Relaxed crystal structures

Cs3In2Cl9 (R-3c), relaxed in r2SCAN+rVV10:
{"group": "R-3c", "cell": {"a": 12.634, "c": 18.023}, "sites": [["Cs", "18e", 0.3398, 0, 0.25], ["In", "12c", 0, 0, 0.1505], ["Cl", "18e", 0.8455, 0, 0.25], ["Cl", "36f", 0.0034, 0.1732, 0.4116]]}

Cs3Zr2Cl9 (P63/mmc), relaxed in r2SCAN+rVV10:
{"group": "P6_3/mmc", "cell": {"a": 7.384, "c": 17.712}, "sites": [["Cs", "2b", 0, 0, 0.25], ["Cs", "4f", "1/3", "2/3", 0.0742], ["Zr", "4f", "1/3", "2/3", 0.8338], ["Cl", "6h", 0.4986, -0.0028, 0.25], ["Cl", "12k", 0.83, 0.66, 0.0904]]}

Ba2Sr3Cl9 (C2), relaxed in r2SCAN+rVV10:
{"group": "I2", "cell": {"a": 11.28, "b": 7.061, "c": 11.032, "beta": 88.08}, "sites": [["Sr", "2a", 0, 0, 0], ["Ba", "4c", 0.4031, -0.0023, 0.189], ["Sr", "4c", 0.7907, -0.002, 0.3957], ["Cl", "4c", 0.8976, 0.247, 0.2004], ["Cl", "4c", 0.8993, 0.7537, 0.2044], ["Cl", "4c", 0.1995, 0.2476, 0.0933], ["Cl", "4c", 0.1942, 0.7507, 0.0919], ["Cl", "2b", 0.5, 0.6852, 0]]}

Ba2Sr3Cl9 (C2), relaxed in r2SCAN:
{"group": "I2", "cell": {"a": 11.348, "b": 7.11, "c": 11.108, "beta": 88.13}, "sites": [["Sr", "2a", 0, 0, 0], ["Ba", "4c", 0.4029, -0.0029, 0.1894], ["Sr", "4c", 0.7905, -0.0013, 0.3954], ["Cl", "4c", 0.8977, 0.247, 0.2002], ["Cl", "4c", 0.8994, 0.7542, 0.205], ["Cl", "4c", 0.2002, 0.2476, 0.0928], ["Cl", "4c", 0.1941, 0.7507, 0.0915], ["Cl", "2b", 0.5, 0.6854, 0]]}

Ba3Sr2Cl9 (P-4), no spin, relaxed in r2SCAN+rVV10:
{"group": "P-4", "cell": {"a": 11.215, "c": 6.861}, "sites": [["Ba", "2g", 0, 0.5, 0.8755], ["Ba", "4h", 0.6504, 0.6684, 0.7537], ["Sr", "4h", 0.1419, 0.1475, 0.2763], ["Cl", "4h", 0.0841, 0.2871, 0.6179], ["Cl", "4h", 0.5971, 0.7856, 0.353], ["Cl", "4h", 0.0791, 0.7404, 0.0914], ["Cl", "4h", 0.4073, 0.7959, 0.8722], ["Cl", "1c", 0.5, 0.5, 0], ["Cl", "1d", 0.5, 0.5, 0.5]]}

Rb3Th2Cl9 (R-3c), relaxed in r2SCAN+rVV10:
{"group": "R-3c", "cell": {"a": 13.787, "c": 15.491}, "sites": [["Rb", "18e", 0.3318, 0, 0.25], ["Th", "12c", 0, 0, 0.139], ["Cl", "18e", 0.8335, 0, 0.25], ["Cl", "36f", 0.0101, 0.191, 0.4179]]}

Ba3Sr2Cl9 (P21/m), no spin, relaxed in r2SCAN+rVV10:
{"group": "P2_1/m", "cell": {"a": 19.426, "b": 4.507, "c": 9.284, "beta": 95.97}, "sites": [["Sr", "2e", -0.0013, 0.25, 0.7651], ["Ba", "2e", 0.1909, 0.25, 0.5595], ["Sr", "2e", 0.1926, 0.75, 0.0545], ["Ba", "2e", 0.3966, 0.25, 0.8524], ["Ba", "2e", 0.395, 0.75, 0.3511], ["Cl", "2e", 0.1451, 0.25, 0.8682], ["Cl", "2e", 0.1064, 0.25, 0.2507], ["Cl", "2e", 0.0704, 0.75, 0.5761], ["Cl", "2e", 0.2346, 0.75, 0.3648], ["Cl", "2e", 0.3495, 0.25, 0.5348], ["Cl", "2e", 0.3024, 0.25, 0.1197], ["Cl", "2e", 0.2768, 0.75, 0.7853], ["Cl", "2e", 0.4424, 0.75, 0.0553], ["Cl", "2e", 0.4858, 0.75, 0.6658]]}

Rb3U2Cl9 (R-3c), relaxed in r2SCAN+rVV10:
{"group": "R-3c", "cell": {"a": 13.098, "c": 17.506}, "sites": [["Rb", "18e", 0.3227, 0, 0.25], ["U", "12c", 0, 0, 0.1364], ["Cl", "18e", 0.845, 0, 0.25], ["Cl", "36f", 0.0234, 0.199, 0.4216]]}
